Relaxed structures from a DFT study of these cases:
- MoCl5 adsorbed on a full inhibitor layer of 3-hexyne (bound by hexyne + H* → C6H11*; 2.7 per nm²) on amorphous TiO2 with 4.1 OH per nm²
- the reaction O-H* + MoCl5 → O-MoCl4* + HCl at a full inhibitor layer of 3-hexyne (bound by hexyne + H* → C6H11*; 2.7 per nm²) on amorphous TiO2 with 4.1 OH per nm²
- the reaction MoCl5 → MoCl4* + Cl* at a full inhibitor layer of 3-hexyne (bound by hexyne + H* → C6H11*; 2.7 per nm²) on amorphous TiO2 with 4.1 OH per nm²
- the reaction O-[C6H11]* + MoCl5 → O-MoCl4* + [C6H11]Cl at a full inhibitor layer of 3-hexyne (bound by hexyne + H* → C6H11*; 2.7 per nm²) on amorphous TiO2 with 4.1 OH per nm²
- MoCl5 adsorbed on a full inhibitor layer of 3-hexyne (bound by hexyne + H* → C6H11*; 2.7 per nm²), less one molecule per cell, on amorphous TiO2 with 4.1 OH per nm²
- the reaction MoCl5 → MoCl4* + Cl* at a full inhibitor layer of 3-hexyne (bound by hexyne + H* → C6H11*; 2.7 per nm²), less one molecule per cell, on amorphous TiO2 with 4.1 OH per nm²
- the reaction O-H* + MoCl5 → O-MoCl4* + HCl at a full inhibitor layer of 3-hexyne (bound by hexyne + H* → C6H11*; 2.7 per nm²), less one molecule per cell, on amorphous TiO2 with 4.1 OH per nm²
- the reaction O-[C6H11]* + MoCl5 → O-MoCl4* + [C6H11]Cl at a full inhibitor layer of 3-hexyne (bound by hexyne + H* → C6H11*; 2.7 per nm²), less one molecule per cell, on amorphous TiO2 with 4.1 OH per nm²

They can include metastable forms and reference structures, such as a clean host or a free molecule. Learned potentials proposed many of the starting structures, and made any amorphous part.

A slab (C18Cl5H36MoO75Ti36, net moment 1 μB), relaxed in r2SCAN+rVV10 with the first 47 atoms held:
171
Lattice="13 0 0 -6.5 11.2583 0 0 0 30" pbc="T T F"
O 7.145 3.862 6
O -3.152 5.491 6.403
O 4.19 3.112 6.476
O 3.922 0.177 6.751
Ti 8.773 4.061 6.781
O -2.293 8.465 6.923
O 9.6 2.466 7.042
Ti 5.65 3.967 7.069
Ti -2.344 6.75 7.475
Ti 3.905 1.723 7.724
O 5.365 5.664 7.66
Ti -2.189 10.043 7.885
O -0.652 6.258 7.987
Ti 9.406 1.253 8.396
O 8.118 4.448 8.43
O 4.618 8.38 8.356
O 4.009 11.092 8.418
O 5.609 2.754 8.466
O 7.615 0.843 8.588
O 2.293 1.978 8.579
O -0.467 9.516 8.633
O -3.709 9.711 8.83
Ti 5.281 6.845 9.042
O 4.681 0.531 9.054
O -3.212 6.684 9.059
O 7.301 7.459 9.077
O 1.489 4.777 9.332
O 6.505 10.214 9.357
Ti 4.756 9.804 9.48
Ti 6.247 1.338 9.596
Ti 8.244 5.801 9.605
Ti 0.101 5.889 9.558
Ti -5.105 9.102 9.731
O 9.809 2.031 9.945
O 3.756 6.204 9.909
Ti 1.299 1.832 10.098
Ti 0.307 9.35 10.187
O 2.165 9.78 10.227
O -0.526 1.768 10.281
O 6.402 5.481 10.282
O 0.693 7.411 10.531
Ti 2.87 4.807 10.566
O -1.097 5.112 10.661
O 4.293 3.589 10.766
O 5.373 8.192 10.752
O -0.17 11.157 10.923
O 1.778 0.325 10.963
O 6.779 2.564 11.066
Ti 10.989 1.424 11.202
O 8.893 5.025 11.15
O -1.405 8.996 11.228
O 1.808 3.083 11.339
O 4.38 10.723 11.282
Ti 5.808 4.259 11.445
O -4.385 8.793 11.433
Ti -2.462 4.946 11.829
Ti 2.658 10.145 11.962
O 10.697 3.054 12.141
O 1.959 5.523 12.099
O 8.754 0.726 12.164
Ti 1.513 7.296 12.296
Ti -2.818 8.576 12.323
O 4.692 5.587 12.382
Ti 5.079 7.51 12.367
O 3.114 8.132 12.364
O 0.919 9.355 12.416
O -2.469 6.76 12.51
Ti -0.75 10.436 12.593
Ti 2.138 0.054 12.723
Ti 7.446 1.869 12.694
O -2.683 10.619 12.759
O 6.8 7.002 12.976
O 11.893 1.187 13.109
Ti 1.858 3.373 13.209
O 6.358 3.865 13.293
O 6.252 0.741 13.464
O 5.419 8.965 13.501
O 2.124 1.621 13.577
O -5.605 10.335 13.613
O -2.254 4.748 13.783
O -1.193 9.019 13.833
Ti -1.474 3.006 13.883
O 0.243 3.69 13.939
O 0.516 6.861 13.889
H 0.287 5.923 14.003
Ti 7.297 8.369 14.026
Ti 5.38 10.809 13.973
O 8.401 2.608 14.133
O -3.798 8.186 14.059
O 3.454 10.516 14.077
O 3.235 3.988 14.22
Ti 4.759 4.933 14.204
Ti -2.972 6.442 14.415
O 4.338 6.63 14.73
H 7.089 0.41 14.979
Ti 7.489 4.152 15.044
O 8.492 5.636 15.017
Ti -0.39 8.223 15.206
O 1.298 8.966 15.305
O 10.799 2.441 15.41
O -1.677 6.858 15.538
O 7.84 0.399 15.6
O 5.865 4.596 15.656
O 6.711 8.066 15.696
Ti 2.646 10.073 15.699
O 5.823 11.128 15.66
H 4.249 0.361 15.832
Ti 9.07 1.892 15.825
H 0.384 2.076 15.83
H 1.738 1.02 16.052
Ti 5.008 7.56 16.178
O 3.908 8.973 16.418
O 8.182 3.232 16.545
O -1.159 9.375 16.52
C 0.861 1.43 16.569
C -0.08 0.288 16.811
O 9.758 0.383 16.888
C 4.509 0.643 16.855
H 5.59 0.786 16.898
H 4.03 1.595 17.08
H 10.662 0.36 17.243
H 1.923 3.103 17.378
C -1.877 9.475 17.571
C 1.299 2.287 17.748
O 5.09 6.65 17.699
Cl 0.671 6.962 17.653
H -4.791 8.735 17.661
H 4.865 3.677 17.772
H 5.44 10.038 17.813
C -2.433 10.84 17.848
H 8.528 7.032 17.948
H -1.961 7.417 17.889
H -3.527 10.737 17.855
C 6.109 10.886 17.942
H 6.943 5.04 18.139
H 0.445 2.735 18.258
C -4.599 7.998 18.444
C -2.127 8.361 18.406
H 1.885 1.731 18.48
Cl 1.153 9.954 18.539
H 6.103 2.77 18.644
C 5.423 3.621 18.707
C 6.201 4.918 18.931
C 5.306 6.12 18.931
H -2.168 11.11 18.877
H 7.509 7.933 19.072
C -3.365 8.353 19.274
C -6.42 11.121 19.348
H -5.37 10.816 19.447
H 4.717 3.447 19.522
H 0.054 0.922 19.602
Mo -0.015 8.17 19.563
H 4.064 7.531 19.806
H -3.503 9.32 19.76
H 6.745 4.87 19.876
C 4.696 6.667 19.99
H -3.24 7.622 20.074
H 5.794 9.259 20.133
Cl -0.916 6.198 20.344
C 5.737 10.329 20.342
H 4.685 10.619 20.282
Cl -1.081 9.61 20.965
Cl 1.716 7.93 21.057
C 4.784 6.182 21.398
H 6.076 10.49 21.365
H 5.427 5.301 21.466
H 3.786 5.857 21.717
H 6.292 7.571 22.119
H 4.634 8.147 22.308
C 5.273 7.263 22.363
H 5.262 6.902 23.393

A slab (C18Cl5H36MoO75Ti36, net moment 1 μB), relaxed in r2SCAN+rVV10 with the first 47 atoms held:
171
Lattice="13 0 0 -6.5 11.2583 0 0 0 30" pbc="T T F"
O 7.145 3.862 6
O -3.152 5.491 6.403
O 4.19 3.112 6.476
O 3.922 0.177 6.751
Ti 8.773 4.061 6.781
O -2.293 8.465 6.923
O 9.6 2.466 7.042
Ti 5.65 3.967 7.07
Ti -2.344 6.75 7.475
Ti 3.905 1.723 7.724
O 5.365 5.664 7.66
Ti -2.189 10.043 7.885
O -0.652 6.258 7.987
Ti 9.406 1.253 8.396
O 8.118 4.448 8.43
O 4.618 8.38 8.356
O 4.009 11.092 8.418
O 5.609 2.754 8.466
O 7.615 0.843 8.588
O 2.293 1.978 8.579
O -0.467 9.516 8.633
O -3.709 9.711 8.83
Ti 5.281 6.845 9.042
O 4.681 0.531 9.054
O -3.212 6.684 9.059
O 7.301 7.459 9.077
O 1.489 4.777 9.332
O 6.505 10.214 9.357
Ti 4.756 9.804 9.48
Ti 6.247 1.338 9.596
Ti 8.244 5.801 9.605
Ti 0.101 5.889 9.558
Ti -5.105 9.102 9.731
O 9.809 2.031 9.945
O 3.756 6.204 9.909
Ti 1.299 1.832 10.098
Ti 0.307 9.35 10.187
O 2.165 9.78 10.227
O -0.526 1.768 10.281
O 6.402 5.481 10.282
O 0.693 7.411 10.531
Ti 2.87 4.807 10.566
O -1.097 5.112 10.661
O 4.293 3.589 10.766
O 5.373 8.192 10.752
O -0.17 11.157 10.923
O 1.778 0.325 10.963
O 6.783 2.577 11.066
Ti 10.991 1.421 11.199
O 8.906 5.043 11.156
O 1.808 3.084 11.335
O -1.381 8.984 11.289
O 4.389 10.723 11.272
Ti 5.804 4.262 11.447
O -4.394 8.755 11.429
Ti -2.451 4.952 11.841
Ti 2.667 10.135 11.964
O 10.699 3.055 12.146
O 1.959 5.512 12.109
O 8.766 0.722 12.159
Ti 1.51 7.298 12.297
Ti -2.848 8.571 12.331
O 4.681 5.596 12.376
Ti 5.077 7.511 12.364
O 3.126 8.127 12.361
O 0.935 9.354 12.429
O -2.442 6.763 12.535
Ti -0.744 10.412 12.626
Ti 2.15 0.074 12.725
Ti 7.452 1.853 12.675
O -2.699 10.586 12.759
O 6.803 6.985 12.987
O 11.925 1.185 13.085
Ti 1.869 3.404 13.204
O 6.323 3.885 13.311
O 6.237 0.757 13.447
O 5.46 8.964 13.487
O 2.187 1.647 13.561
O -5.585 10.345 13.626
O -2.22 4.746 13.8
Ti -1.464 2.992 13.874
O 0.256 3.662 13.934
O 0.481 6.916 13.85
Ti 5.412 10.806 13.946
H 0.286 5.978 14.01
Ti 7.307 8.352 14.027
O -1.121 9.155 13.997
O 3.485 10.478 14.005
O 8.38 2.619 14.115
O -3.782 8.187 14.055
O 3.234 4.025 14.244
Ti 4.762 4.955 14.199
Ti -2.943 6.433 14.432
O 4.338 6.673 14.711
H 7.101 0.38 14.912
Ti 7.48 4.163 15.033
O 8.508 5.622 15.001
O 10.769 2.361 15.358
Ti -0.392 8.253 15.352
O 1.38 8.903 15.406
O 7.879 0.354 15.503
H 1.586 0.741 15.576
O -1.691 6.891 15.574
Ti 2.705 10.043 15.633
O 5.873 4.682 15.665
O 6.732 8.028 15.704
H -2.394 10.915 15.655
O 5.784 11.111 15.656
Ti 9.048 1.87 15.8
H 3.993 1.991 15.763
Ti 5.032 7.53 16.174
H 5.669 2.027 16.252
C 4.726 0.126 16.415
H 0.14 2.692 16.422
O 3.977 8.963 16.4
C 4.685 1.619 16.522
O 8.136 3.199 16.526
C 1.257 0.838 16.61
H 1.876 2.921 16.634
O -0.942 9.245 16.809
C -6.47 11.257 16.786
O 9.712 0.338 16.896
C 1.022 2.312 16.936
Cl 0.96 6.083 16.955
C -0.959 10.553 17.109
H 10.624 0.349 17.226
H 2.057 0.427 17.231
O 5.035 6.61 17.733
H 4.118 3.287 17.78
Cl -1.743 4.378 17.76
H 7.654 6.434 17.788
C 4.304 2.215 17.883
H 5.25 10.062 17.936
C 6.13 10.698 17.939
H 0.853 2.457 18.005
H 6.411 4.239 17.967
H 6.744 0.734 18.107
H 0.85 10.339 18.178
C -0.056 10.949 18.234
H 3.401 1.752 18.285
H 5.098 2.09 18.619
H 8.544 5.183 18.651
C 5.12 5.711 18.717
C 7.66 5.821 18.691
H -4.654 9.255 18.72
C 6.406 4.955 18.794
Mo -0.42 6.004 18.788
H 1.105 0.361 19.193
Cl -2.223 7.267 19.153
C -6.106 10.791 19.22
H 3.155 6.136 19.26
C 4.027 5.537 19.509
C -5.373 9.478 19.512
H 7.754 6.485 19.552
H 6.919 8.648 19.555
C -0.713 10.739 19.602
H 4.896 0.101 19.705
H 6.424 4.37 19.714
H -1.004 9.698 19.734
Cl 0.962 7.629 19.776
H 6.2 11.007 20.038
Cl 0.169 4.53 20.374
H -0.016 10.994 20.401
H 3.107 3.903 20.469
H -4.84 9.522 20.464
C 3.898 4.635 20.681
H 4.812 4.065 20.854
H 2.58 5.962 21.784
C 3.505 5.407 21.946
H 4.283 6.121 22.22
H 3.355 4.724 22.783

A slab (C18Cl5H36MoO75Ti36, net moment 1 μB), relaxed in r2SCAN+rVV10 with the first 47 atoms held:
171
Lattice="13 0 0 -6.5 11.2583 0 0 0 30" pbc="T T F"
O 7.145 3.862 6
O -3.152 5.491 6.403
O 4.19 3.112 6.476
O 3.922 0.177 6.751
Ti 8.773 4.061 6.781
O -2.293 8.465 6.923
O 9.6 2.466 7.042
Ti 5.65 3.967 7.07
Ti -2.344 6.75 7.475
Ti 3.905 1.723 7.724
O 5.365 5.664 7.66
Ti -2.189 10.043 7.885
O -0.652 6.258 7.987
Ti 9.406 1.253 8.396
O 8.118 4.448 8.43
O 4.618 8.38 8.356
O 4.009 11.092 8.418
O 5.609 2.754 8.466
O 7.615 0.843 8.588
O 2.293 1.978 8.579
O -0.467 9.516 8.633
O -3.709 9.711 8.83
Ti 5.281 6.845 9.042
O 4.681 0.531 9.054
O -3.212 6.684 9.059
O 7.301 7.459 9.077
O 1.489 4.777 9.332
O 6.505 10.214 9.357
Ti 4.756 9.804 9.48
Ti 6.247 1.338 9.596
Ti 8.244 5.801 9.605
Ti 0.101 5.889 9.558
Ti -5.105 9.102 9.731
O 9.809 2.031 9.945
O 3.756 6.204 9.909
Ti 1.299 1.832 10.098
Ti 0.307 9.35 10.187
O 2.165 9.78 10.227
O -0.526 1.768 10.281
O 6.402 5.481 10.282
O 0.693 7.411 10.531
Ti 2.87 4.807 10.566
O -1.097 5.112 10.661
O 4.293 3.589 10.766
O 5.373 8.192 10.752
O -0.17 11.157 10.923
O 1.778 0.325 10.963
O 6.776 2.566 11.078
O 8.894 5.021 11.149
Ti 10.99 1.425 11.201
O -1.395 8.988 11.249
O 1.804 3.086 11.336
O 4.381 10.725 11.277
Ti 5.806 4.26 11.446
O -4.386 8.797 11.432
Ti -2.461 4.945 11.83
Ti 2.663 10.142 11.957
O 10.697 3.052 12.146
O 1.967 5.521 12.103
O 8.758 0.727 12.163
Ti 1.518 7.299 12.281
Ti -2.826 8.578 12.327
O 4.696 5.598 12.375
Ti 5.077 7.518 12.37
O 3.122 8.142 12.361
O 0.924 9.345 12.408
O -2.482 6.761 12.504
Ti -0.742 10.412 12.618
Ti 2.148 0.054 12.72
Ti 7.446 1.853 12.696
O -2.681 10.608 12.758
O 6.803 7.015 12.979
O 11.909 1.192 13.104
Ti 1.857 3.382 13.205
O 6.33 3.877 13.313
O 6.258 0.729 13.474
O 5.427 8.978 13.511
O 2.145 1.627 13.558
O -5.599 10.344 13.626
O -2.249 4.748 13.783
O 0.463 6.857 13.821
Ti -1.472 3.006 13.887
O -1.167 9.051 13.9
O 0.248 3.676 13.952
H 0.316 5.912 13.998
O -3.809 8.194 14.048
Ti 7.296 8.376 14.032
Ti 5.404 10.826 13.98
O 3.473 10.547 14.062
O 8.369 2.602 14.152
O 3.236 3.995 14.215
Ti 4.758 4.932 14.196
Ti -2.993 6.437 14.4
O 4.331 6.654 14.695
H 7.088 0.396 15.001
O 8.468 5.626 15.012
Ti 7.463 4.153 15.066
Ti -0.334 8.173 15.233
O 1.343 8.995 15.212
O 10.777 2.436 15.402
O -1.738 6.891 15.522
O 7.838 0.387 15.623
H 1.387 1.282 15.677
O 5.842 4.636 15.675
O 6.71 8.056 15.715
Ti 2.663 10.086 15.66
O 5.838 11.181 15.666
Ti 9.056 1.896 15.838
Ti 5.003 7.559 16.133
O 3.959 8.985 16.369
O 8.164 3.232 16.565
C 1.104 1.189 16.726
O -0.943 9.248 16.704
C 0.011 0.161 16.823
H 4.696 0.465 16.803
H -0.178 2.951 16.816
O 9.749 0.379 16.909
Cl 0.938 6.547 16.888
H 1.528 3.279 17.132
H 10.665 0.373 17.228
H 1.986 0.811 17.252
C 0.722 2.56 17.292
H 6.23 0.486 17.667
O 5.05 6.649 17.718
H -1.763 7.119 17.741
C 5.149 0.444 17.796
C -1.44 9.159 17.88
H 5.344 10.034 17.855
C 6.143 10.765 17.938
H 5.113 4.035 18.111
H 8.757 6.975 18.192
H 4.829 1.337 18.334
H -4.332 8.726 18.281
H 0.529 2.508 18.365
C -1.687 7.908 18.489
Cl 1.542 9.21 18.648
C -1.762 10.457 18.562
H 7.066 5.433 18.79
H -2.843 10.453 18.75
C -4.154 7.824 18.874
C 5.351 6.614 19.007
C 5.424 4.101 19.153
Mo 0.467 7.183 19.204
H 1.082 0.386 19.261
H 4.33 8.406 19.336
C -6.286 10.982 19.299
H 6.095 3.267 19.363
Cl -0.726 5.212 19.447
C 6.159 5.422 19.403
C -2.777 7.834 19.542
H 8.046 7.747 19.616
H -1.302 10.426 19.556
H 7.066 10.02 19.69
H 4.543 4.015 19.789
Cl 2.401 6.034 19.807
C 4.904 7.62 19.824
H 11.847 1.287 19.942
H -2.656 6.921 20.126
C 12.166 0.293 20.261
H -2.694 8.66 20.251
H 4.78 10.913 20.29
H 6.468 5.505 20.445
H 12.561 0.37 21.275
C 5.163 7.784 21.277
Cl 0.062 8.011 21.298
H 5.977 8.517 21.394
H 3.544 9.202 21.583
H 5.528 6.856 21.72
H 3.15 7.554 22.049
C 3.945 8.299 22.046
H 4.212 8.533 23.076

A slab (C18H36O75Ti36), relaxed in r2SCAN+rVV10 with the first 47 atoms held:
165
Lattice="13 0 0 -6.5 11.2583 0 0 0 30" pbc="T T F"
O 7.145 3.862 6
O -3.152 5.491 6.403
O 4.19 3.112 6.476
O 3.922 0.177 6.751
Ti 8.773 4.061 6.781
O -2.293 8.465 6.923
O 9.6 2.466 7.042
Ti 5.65 3.967 7.07
Ti -2.344 6.75 7.475
Ti 3.905 1.723 7.724
O 5.365 5.664 7.66
Ti -2.189 10.043 7.885
O -0.652 6.258 7.987
Ti 9.406 1.253 8.396
O 8.118 4.448 8.43
O 4.618 8.38 8.356
O 4.009 11.092 8.418
O 5.609 2.754 8.466
O 7.615 0.843 8.588
O 2.293 1.978 8.579
O -0.467 9.516 8.633
O -3.709 9.711 8.83
Ti 5.281 6.845 9.042
O 4.681 0.531 9.054
O -3.212 6.684 9.059
O 7.301 7.459 9.077
O 1.489 4.777 9.332
O 6.505 10.214 9.357
Ti 4.756 9.804 9.48
Ti 6.247 1.338 9.596
Ti 8.244 5.801 9.605
Ti 0.101 5.889 9.558
Ti -5.105 9.102 9.731
O 9.809 2.031 9.945
O 3.756 6.204 9.909
Ti 1.299 1.832 10.098
Ti 0.307 9.35 10.187
O 2.165 9.78 10.227
O -0.526 1.768 10.281
O 6.402 5.481 10.282
O 0.693 7.411 10.531
Ti 2.87 4.807 10.566
O -1.097 5.112 10.661
O 4.293 3.589 10.766
O 5.373 8.192 10.752
O -0.17 11.157 10.923
O 1.778 0.325 10.963
O 6.781 2.575 11.062
Ti 10.989 1.418 11.195
O 8.905 5.04 11.156
O 1.802 3.084 11.34
O -1.384 8.981 11.271
O 4.384 10.724 11.27
Ti 5.805 4.264 11.445
O -4.388 8.748 11.429
Ti -2.452 4.95 11.84
Ti 2.665 10.137 11.96
O 10.702 3.05 12.146
O 1.959 5.514 12.106
O 8.762 0.724 12.16
Ti 1.516 7.301 12.293
Ti -2.838 8.571 12.331
O 4.689 5.601 12.37
Ti 5.084 7.52 12.375
O 3.127 8.136 12.364
O 0.935 9.356 12.43
O -2.435 6.759 12.537
Ti -0.757 10.417 12.612
Ti 2.145 0.085 12.732
Ti 7.441 1.85 12.673
O -2.704 10.603 12.723
O 6.808 7.002 12.985
O 11.917 1.177 13.095
Ti 1.859 3.405 13.209
O 6.338 3.889 13.302
O 6.234 0.752 13.45
O 5.451 8.976 13.514
O 2.154 1.653 13.579
O -5.584 10.346 13.629
O -2.226 4.737 13.794
O 0.486 6.903 13.846
Ti -1.477 2.987 13.881
O 0.246 3.652 13.966
H 0.225 5.974 13.954
Ti 7.322 8.367 14.027
O -1.159 9.151 13.95
O 3.478 10.508 14.035
Ti 5.419 10.821 13.982
O 8.357 2.595 14.131
O -3.768 8.181 14.064
O 3.235 4.02 14.234
Ti 4.766 4.951 14.193
Ti -2.925 6.436 14.439
O 4.344 6.671 14.686
H 7.078 0.365 14.913
Ti 7.484 4.158 15.047
O 8.532 5.607 15.018
Ti -0.376 8.269 15.303
O 10.736 2.382 15.373
O 1.412 8.822 15.421
H -1.92 11.153 15.432
O 7.819 0.323 15.548
O -1.612 6.829 15.545
Ti 2.683 10.041 15.639
O 5.871 4.654 15.659
O 6.756 8.051 15.701
O 5.83 11.221 15.666
H 0.986 1.763 15.751
Ti 9.014 1.848 15.806
H -3.616 10.947 15.864
H 3.688 1.247 16.123
Ti 5.032 7.57 16.135
C 3.823 0.165 16.165
O 4.002 9.021 16.396
O 8.145 3.19 16.543
C 0.74 1.577 16.797
O -0.958 9.161 16.753
O 9.679 0.326 16.91
C -0.141 0.356 16.852
H -0.815 3.09 17.031
H 3.717 4.125 17.237
H 10.588 0.315 17.258
H 1.685 1.335 17.29
H 0.834 3.682 17.259
C 0.162 2.841 17.441
C -1.956 9.493 17.606
C -2.263 10.961 17.563
O 4.981 6.647 17.656
H 5.144 0.243 17.862
H 7.734 8.263 17.928
H 5.436 10.035 17.855
C 6.067 10.912 17.963
H -2.138 7.534 18.234
H 4.131 2.756 18.268
C 3.868 3.816 18.273
H -3.036 11.2 18.295
H 5.92 4.459 18.418
C -2.524 8.543 18.361
H 0.058 2.725 18.52
H 2.923 3.934 18.808
H 8.363 6.843 18.752
C 4.974 4.643 18.933
C 4.697 6.115 18.868
C 8.113 7.899 18.883
C 0.005 0.004 19.345
H 0.806 0.747 19.328
C -3.658 8.702 19.318
H -3.924 9.755 19.429
H 4.042 7.948 19.57
H 7.311 7.957 19.624
H 11.42 1.429 19.786
C 4.199 6.903 19.83
H 6.917 10.365 19.818
H 5.099 4.335 19.972
C 11.837 0.509 20.2
H 4.535 11.027 20.235
H -3.344 8.358 20.311
H 1.702 6.045 20.721
H 12.158 0.708 21.225
C 3.778 6.483 21.198
H 1.98 7.704 21.24
H 4.05 5.443 21.385
C 2.272 6.667 21.413
H 4.312 7.083 21.944
H 1.985 6.4 22.432

A slab (C18H36O75Ti36), relaxed in r2SCAN+rVV10 with the first 47 atoms held:
165
Lattice="13 0 0 -6.5 11.2583 0 0 0 30" pbc="T T F"
O 7.145 3.862 6
O -3.152 5.491 6.403
O 4.19 3.112 6.476
O 3.922 0.177 6.751
Ti 8.773 4.061 6.781
O -2.293 8.465 6.923
O 9.6 2.466 7.042
Ti 5.65 3.967 7.069
Ti -2.344 6.75 7.475
Ti 3.905 1.723 7.724
O 5.365 5.664 7.66
Ti -2.189 10.043 7.885
O -0.652 6.258 7.987
Ti 9.406 1.253 8.396
O 8.118 4.448 8.43
O 4.618 8.38 8.356
O 4.009 11.092 8.418
O 5.609 2.754 8.466
O 7.615 0.843 8.588
O 2.293 1.978 8.579
O -0.467 9.516 8.633
O -3.709 9.711 8.83
Ti 5.281 6.845 9.042
O 4.681 0.531 9.054
O -3.212 6.684 9.059
O 7.301 7.459 9.077
O 1.489 4.777 9.332
O 6.505 10.214 9.357
Ti 4.756 9.804 9.48
Ti 6.247 1.338 9.596
Ti 8.244 5.801 9.605
Ti 0.101 5.889 9.558
Ti -5.105 9.102 9.731
O 9.809 2.031 9.945
O 3.756 6.204 9.909
Ti 1.299 1.832 10.098
Ti 0.307 9.35 10.187
O 2.165 9.78 10.227
O -0.526 1.768 10.281
O 6.402 5.481 10.282
O 0.693 7.411 10.531
Ti 2.87 4.807 10.566
O -1.097 5.112 10.661
O 4.293 3.589 10.766
O 5.373 8.192 10.752
O -0.17 11.157 10.923
O 1.778 0.325 10.963
O 6.785 2.573 11.059
Ti 10.988 1.422 11.198
O 8.902 5.041 11.157
O 1.806 3.082 11.341
O -1.387 8.986 11.272
O 4.389 10.723 11.28
Ti 5.809 4.258 11.442
O -4.381 8.755 11.429
Ti -2.455 4.953 11.839
Ti 2.66 10.146 11.963
O 10.7 3.054 12.143
O 1.961 5.515 12.105
O 8.762 0.731 12.158
Ti 1.518 7.299 12.293
Ti -2.832 8.576 12.337
O 4.693 5.589 12.377
Ti 5.08 7.509 12.366
O 3.127 8.13 12.36
O 0.935 9.36 12.436
O -2.437 6.763 12.54
Ti -0.754 10.426 12.613
Ti 2.136 0.076 12.727
Ti 7.446 1.867 12.681
O -2.705 10.616 12.731
O 6.806 6.99 12.989
O 11.903 1.183 13.103
Ti 1.855 3.395 13.209
O 6.355 3.868 13.296
O 6.245 0.758 13.454
O 5.443 8.954 13.51
O 2.137 1.643 13.58
O -5.594 10.332 13.62
O -2.249 4.736 13.793
Ti -1.484 2.993 13.885
O 0.235 3.671 13.944
O 0.497 6.91 13.855
O -1.177 9.145 13.934
H 0.24 5.98 13.963
Ti 7.308 8.352 14.037
O 3.466 10.488 14.022
Ti 5.402 10.802 13.951
O 8.391 2.6 14.134
O -3.78 8.179 14.073
O 3.234 4.004 14.232
Ti 4.761 4.943 14.196
Ti -2.933 6.438 14.44
O 4.326 6.649 14.704
H 7.101 0.383 14.911
Ti 7.493 4.154 15.043
O 8.527 5.611 15.03
Ti -0.394 8.273 15.294
O 10.769 2.404 15.407
O 1.38 8.852 15.449
O 7.843 0.341 15.544
O -1.61 6.821 15.536
H -2.345 11.146 15.488
Ti 2.683 10.039 15.644
O 5.799 11.126 15.65
O 5.878 4.65 15.652
O 6.731 8.028 15.711
Ti 9.041 1.86 15.814
H 1.603 1.095 15.92
H 0.236 2.158 15.939
Ti 5.014 7.539 16.16
O 3.976 8.99 16.4
C 4.308 0.312 16.482
H 3.809 1.282 16.518
O 8.15 3.193 16.546
H 5.378 0.483 16.609
C 0.792 1.455 16.563
O -1.038 9.137 16.739
C -0.11 0.285 16.803
O 9.701 0.322 16.907
H 10.611 0.302 17.248
H 1.989 3.023 17.384
H -3.807 10.491 17.428
H 4.463 3.715 17.557
C -2.058 9.287 17.606
C -2.73 10.645 17.566
O 4.965 6.626 17.689
C 1.363 2.209 17.753
H 5.459 9.998 17.789
H 7.848 8.057 17.948
C 6.103 10.862 17.928
H 6.607 4.846 18.243
H -1.846 7.348 18.318
H 1.986 1.579 18.388
H 0.577 2.651 18.365
C -2.401 8.276 18.416
H 5.52 2.648 18.477
C 4.911 3.552 18.537
H -2.617 11.122 18.547
H 8.494 6.539 18.552
C 8.233 7.56 18.84
C 5.769 4.754 18.937
C 4.998 6.04 18.908
H 4.11 3.387 19.261
C 6.577 11.088 19.335
C -3.538 8.298 19.384
H -5.365 10.815 19.421
H 0.019 0.884 19.609
H 7.434 7.507 19.584
H -3.808 9.327 19.635
H 3.821 7.541 19.727
H 6.189 4.601 19.934
C 4.342 6.608 19.929
H 5.836 9.191 20.079
H -3.223 7.827 20.321
C 5.765 10.254 20.32
H 4.708 10.53 20.286
C 4.29 6.088 21.328
H 6.119 10.393 21.343
H 4.687 5.072 21.375
H 3.243 6.021 21.647
H 6.104 7.039 22.046
C 5.047 6.985 22.311
H 4.651 8.003 22.292
H 4.967 6.609 23.332
